Relaxed structures: Fm-3m LiBr(110) on F-43m GaP(110)

1 cell of LiBr(110) on 1 of GaP(110), with [1-10] along [1-10]; the film is strained by −0.1% and −0.1% in the plane and +0.2% along its normal. The learned potential PET-MAD placed the film on the substrate, for up to three pairs of terminations. DFT then relaxed up to 6 Å on each side of the interface, with the rest of the substrate held and the rest of the film rigid, and the same atoms of each slab alone.

The interface (10 Br, 10 Ga, 10 Li and 10 P atoms), relaxed in r2SCAN+rVV10:
40
Lattice="3.8427 0 0 0 5.4344 0 0 0 50.4" pbc="T T F"
P 3.837 1.202 6.773
Ga 1.916 2.338 7.373
Ga 3.842 0.001 8.822
P 1.919 4.078 8.908
P 3.842 1.336 10.799
Ga 1.922 2.704 10.837
Ga 0 0 12.735
P 1.921 4.076 12.735
P 0 1.359 14.657
Ga 1.921 2.717 14.657
Ga 0 0 16.578
P 1.921 4.076 16.578
P 0 1.359 18.5
Ga 1.921 2.717 18.5
P 1.924 4.066 20.431
Ga 0.003 5.425 20.408
P 0.004 1.382 22.314
Ga 1.926 2.734 22.393
Ga 0.007 5.245 24.014
P 1.928 3.955 24.387
Br 0.017 0.997 26.359
Li 0.032 3.561 26.424
Li 1.944 0.908 28.247
Br 1.948 3.655 28.293
Br 0.027 0.937 30.175
Li 0.028 3.652 30.215
Li 1.949 0.936 32.115
Br 1.949 3.654 32.115
Br 0.028 0.936 34.043
Li 0.028 3.654 34.043
Li 1.949 0.936 35.972
Br 1.949 3.654 35.972
Br 0.028 0.936 37.9
Li 0.028 3.654 37.9
Li 1.95 0.939 39.724
Br 1.949 3.649 39.811
Br 0.031 0.94 41.695
Li 0.039 3.66 41.922
Li 1.952 0.937 43.323
Br 1.958 3.648 43.697

The strained slab of Fm-3m LiBr(110) alone (10 Br and 10 Li atoms), relaxed in r2SCAN+rVV10:
20
Lattice="3.8427 0 0 0 5.4344 0 0 0 30.72" pbc="T T F"
Br 0.033 0.933 6.67
Li 0.031 3.652 7.044
Li 1.955 0.941 8.446
Br 1.953 3.656 8.672
Br 0.032 0.938 10.557
Li 0.033 3.66 10.64
Li 1.954 0.938 12.468
Br 1.954 3.655 12.468
Br 0.033 0.938 14.396
Li 0.033 3.655 14.396
Li 1.954 0.938 16.324
Br 1.954 3.655 16.324
Br 0.033 0.938 18.252
Li 0.033 3.655 18.252
Li 1.955 0.94 20.076
Br 1.953 3.65 20.163
Br 0.036 0.941 22.048
Li 0.044 3.662 22.275
Li 1.957 0.938 23.675
Br 1.962 3.65 24.05
